Relaxed structures from a DFT study of TaH adsorbed on Si-terminated TaSi2(10-12)

They can include metastable forms and reference structures, such as a clean host or a free molecule. Learned potentials proposed many of the starting structures, and made any amorphous part.

A slab (HSi60Ta28), relaxed in rev-vdW-DF2 with the first 45 atoms held:
89
Lattice="14.3049 0 0 -4.6427 10.6756 0 0 0 22.5" pbc="T T F"
Si 10.787 1.638 6
Si 6.519 2.264 6.038
Si -0.298 5.197 6
Si 9.74 5.822 6.038
Si 2.923 8.755 6
Si -1.344 9.381 6.038
Si 13.721 0.529 6.488
Si 2.636 4.087 6.488
Si 5.857 7.646 6.488
Ta 8.317 0.564 6.88
Si 4.068 1.101 6.86
Ta 11.538 4.123 6.88
Si 7.289 4.66 6.86
Ta 0.454 7.681 6.88
Si 10.509 8.218 6.86
Ta 0.257 3.004 7.31
Ta 3.478 6.563 7.31
Ta 6.698 10.121 7.31
Ta 1.67 0.107 7.74
Ta 4.891 3.665 7.74
Ta 8.112 7.224 7.74
Si 9.069 3.049 7.759
Si -2.015 6.607 7.759
Si 1.205 10.166 7.759
Si 12.182 1.921 8.132
Si 1.098 5.48 8.132
Si 4.319 9.038 8.132
Si 6.761 2.045 8.581
Si 2.493 2.671 8.62
Si 9.981 5.604 8.581
Si 5.714 6.229 8.62
Si -1.103 9.162 8.581
Si 8.935 9.788 8.62
Si 9.695 0.936 9.069
Si -1.389 4.494 9.069
Si 1.831 8.053 9.069
Si 0.042 1.508 9.442
Si 3.263 5.067 9.442
Si 6.483 8.625 9.442
Ta 4.291 0.971 9.461
Ta 7.512 4.53 9.461
Ta 10.733 8.088 9.461
Ta 10.536 3.411 9.891
Ta -0.548 6.97 9.891
Ta 2.672 10.528 9.891
Ta 11.943 0.518 10.316
Si 5.049 3.437 10.311
Ta 0.865 4.088 10.319
Si 8.269 6.995 10.311
Ta 4.089 7.601 10.293
Si -2.824 10.557 10.312
Si 8.175 2.327 10.724
Si 11.404 5.879 10.705
Si 0.296 9.429 10.697
Si 12.778 3.092 11.18
Si 5.936 6.005 11.239
Si 1.679 6.616 11.177
Si 4.925 10.205 11.186
Si 2.698 2.459 11.261
Si 9.145 9.576 11.261
Si 5.66 1.358 11.715
Si 8.865 4.909 11.721
Si -2.206 8.473 11.712
Ta 0.287 1.412 12.028
Ta 3.52 4.968 12.015
Ta 6.73 8.524 12.021
Si 2.476 9.005 11.95
Si 10.387 1.923 12.219
Si -0.672 5.492 12.257
Ta 3.321 0.231 12.404
Ta 6.535 3.788 12.395
Ta 9.772 7.344 12.384
Ta 11.122 4.47 12.85
Ta 7.894 0.849 12.855
Si 4.313 7.455 12.941
Ta 0.086 8.065 12.888
Si 12.214 0.297 12.95
Si 1.135 3.886 12.954
Si 4.154 2.679 13.235
Si 7.352 6.237 13.23
Si -3.708 9.791 13.242
Si 12.795 2.684 13.592
Si 8.849 3.295 13.627
Si 1.919 6.382 13.617
Si -2.225 6.874 13.618
Si 4.999 9.767 13.633
Si 0.863 10.456 13.721
Ta 2.688 8.84 14.485
H 3.142 8.521 16.219

A slab (HSi60Ta28), relaxed in rev-vdW-DF2 with the first 45 atoms held:
89
Lattice="14.3049 0 0 -4.6427 10.6756 0 0 0 22.5" pbc="T T F"
Si 10.787 1.638 6
Si 6.519 2.264 6.038
Si -0.298 5.197 6
Si 9.74 5.822 6.038
Si 2.923 8.755 6
Si -1.344 9.381 6.038
Si 13.721 0.529 6.488
Si 2.636 4.087 6.488
Si 5.857 7.646 6.488
Ta 8.317 0.564 6.88
Si 4.068 1.101 6.86
Ta 11.538 4.123 6.88
Si 7.289 4.66 6.86
Ta 0.454 7.681 6.88
Si 10.509 8.218 6.86
Ta 0.257 3.004 7.31
Ta 3.478 6.563 7.31
Ta 6.698 10.121 7.31
Ta 1.67 0.107 7.74
Ta 4.891 3.665 7.74
Ta 8.112 7.224 7.74
Si 9.069 3.049 7.759
Si -2.015 6.607 7.759
Si 1.205 10.166 7.759
Si 12.182 1.921 8.132
Si 1.098 5.48 8.132
Si 4.319 9.038 8.132
Si 6.761 2.045 8.581
Si 2.493 2.671 8.62
Si 9.981 5.604 8.581
Si 5.714 6.229 8.62
Si -1.103 9.162 8.581
Si 8.935 9.788 8.62
Si 9.695 0.936 9.069
Si -1.389 4.494 9.069
Si 1.831 8.053 9.069
Si 0.042 1.508 9.442
Si 3.263 5.067 9.442
Si 6.483 8.625 9.442
Ta 4.291 0.971 9.461
Ta 7.512 4.53 9.461
Ta 10.733 8.088 9.461
Ta 10.536 3.411 9.891
Ta -0.548 6.97 9.891
Ta 2.672 10.528 9.891
Ta 11.95 0.533 10.322
Si 5.044 3.442 10.313
Ta 0.867 4.053 10.304
Si 8.256 6.996 10.308
Ta 4.081 7.639 10.317
Si -2.81 10.562 10.302
Si 8.182 2.324 10.702
Si 11.376 5.873 10.713
Si 0.322 9.45 10.715
Si 2.72 2.454 11.237
Si 12.757 3.063 11.19
Si 5.923 6.018 11.249
Si 1.703 6.654 11.193
Si 4.916 10.212 11.184
Si 9.138 9.577 11.253
Si 5.647 1.358 11.719
Si 8.903 4.915 11.711
Si -2.183 8.485 11.672
Si -0.723 5.448 11.95
Ta 0.312 1.405 12.001
Ta 3.498 4.966 12.039
Ta 6.732 8.531 12.03
Si 2.532 9.043 12.217
Si 10.413 1.924 12.262
Ta 3.322 0.236 12.387
Ta 6.563 3.79 12.378
Ta 9.758 7.36 12.391
Ta 7.902 0.925 12.852
Ta 0.037 7.998 12.853
Si 12.205 0.318 12.961
Si 1.053 3.853 12.984
Ta 11.204 4.554 12.98
Si 4.375 7.382 12.957
Si 4.131 2.682 13.236
Si 7.366 6.226 13.235
Si -3.682 9.791 13.213
Si 13.066 2.72 13.627
Si 8.855 3.314 13.616
Si 1.712 6.198 13.632
Si 4.88 9.764 13.59
Si 0.995 10.428 13.625
Si -2.356 7.138 13.726
Ta -0.815 5.232 14.392
H 11.678 4.78 14.861

A slab (HSi60Ta28), relaxed in rev-vdW-DF2 with the first 45 atoms held:
89
Lattice="14.3049 0 0 -4.6427 10.6756 0 0 0 22.5" pbc="T T F"
Si 10.787 1.638 6
Si 6.519 2.264 6.038
Si -0.298 5.197 6
Si 9.74 5.822 6.038
Si 2.923 8.755 6
Si -1.344 9.381 6.038
Si 13.721 0.529 6.488
Si 2.636 4.087 6.488
Si 5.857 7.646 6.488
Ta 8.317 0.564 6.88
Si 4.068 1.101 6.86
Ta 11.538 4.123 6.88
Si 7.289 4.66 6.86
Ta 0.454 7.681 6.88
Si 10.509 8.218 6.86
Ta 0.257 3.004 7.31
Ta 3.478 6.563 7.31
Ta 6.698 10.121 7.31
Ta 1.67 0.107 7.74
Ta 4.891 3.665 7.74
Ta 8.112 7.224 7.74
Si 9.069 3.049 7.759
Si -2.015 6.607 7.759
Si 1.205 10.166 7.759
Si 12.182 1.921 8.132
Si 1.098 5.48 8.132
Si 4.319 9.038 8.132
Si 6.761 2.045 8.581
Si 2.493 2.671 8.62
Si 9.981 5.604 8.581
Si 5.714 6.229 8.62
Si -1.103 9.162 8.581
Si 8.935 9.788 8.62
Si 9.695 0.936 9.069
Si -1.389 4.494 9.069
Si 1.831 8.053 9.069
Si 0.042 1.508 9.442
Si 3.263 5.067 9.442
Si 6.483 8.625 9.442
Ta 4.291 0.971 9.461
Ta 7.512 4.53 9.461
Ta 10.733 8.088 9.461
Ta 10.536 3.411 9.891
Ta -0.548 6.97 9.891
Ta 2.672 10.528 9.891
Ta 11.944 0.511 10.3
Si 5.044 3.438 10.307
Ta 0.851 4.069 10.296
Si 8.28 7.032 10.322
Ta 4.079 7.62 10.315
Si -2.82 10.557 10.313
Si 8.191 2.302 10.698
Si 11.412 5.871 10.706
Si 0.312 9.438 10.689
Si 5.967 6.019 11.103
Si 12.768 3.084 11.176
Si 1.694 6.608 11.159
Si 4.923 10.167 11.182
Si 2.699 2.473 11.272
Si 9.115 9.579 11.264
Si 8.914 4.931 11.554
Si 5.646 1.359 11.712
Si -2.189 8.463 11.709
Ta 0.282 1.423 12.035
Ta 3.56 4.969 12.056
Ta 6.71 8.465 12.058
Si 10.401 1.926 12.2
Si -0.675 5.456 12.198
Si 2.465 9.065 12.153
Ta 3.336 0.232 12.374
Ta 6.574 3.783 12.379
Ta 9.818 7.36 12.395
Ta 7.907 0.873 12.824
Ta 0.056 8.021 12.831
Si 1.17 3.853 12.942
Ta 11.094 4.48 12.889
Si 12.188 0.231 12.95
Si 4.224 7.464 12.979
Si -3.664 9.842 13.182
Si 4.166 2.644 13.265
Si 6.096 6.086 13.508
Si 12.729 2.608 13.577
Si 1.768 6.277 13.582
Si -2.148 6.824 13.635
Si 4.888 9.755 13.609
Si 1.007 10.426 13.633
Si 8.8 3.063 13.795
Ta 8.514 5.554 13.945
H 9.079 7.401 14.152
